Relaxed surfaces of Bi2OSe2 (C2/m)

Miller indices refer to the conventional cell with roughly a = 11.6 Å, b = 4.2 Å, c = 10.9 Å, beta = 103.5°. A slab's termination, or an adsorbate's site, needn't be the most stable one. Unless it was free, the lattice is the bulk crystal's, which may come from another functional.

A (100) slab (12 Bi, 6 O and 12 Se atoms), relaxed in r2SCAN+rVV10:
30
Lattice="4.1937 0 0 0 10.8363 0 0 0 29.4855" pbc="T T F"
Se 0 7.692 7.251
Bi 2.097 5.775 7.67
Se 0 3.547 8.035
Bi 2.097 0.735 8.623
O 0 0.14 9.104
O 2.097 9.507 9.176
Bi 0 8.929 9.71
Se 2.097 6.063 10.318
Bi 0 3.852 10.674
Se 2.097 1.891 11.103
Se 2.097 8.956 12.812
Bi 0 7.02 13.218
Se 2.097 4.799 13.606
Bi 0 1.947 14.187
O 0 10.724 14.728
O 2.097 1.388 14.757
Bi 2.097 10.165 15.299
Se 0 7.313 15.88
Bi 2.097 5.092 16.267
Se 0 3.156 16.673
Se 0 10.221 18.382
Bi 2.097 8.26 18.811
Se 0 6.049 19.167
Bi 2.097 3.183 19.776
O 0 2.605 20.31
O 2.097 1.136 20.381
Bi 0 0.541 20.862
Se 2.097 8.565 21.451
Bi 0 6.337 21.815
Se 2.097 4.42 22.235
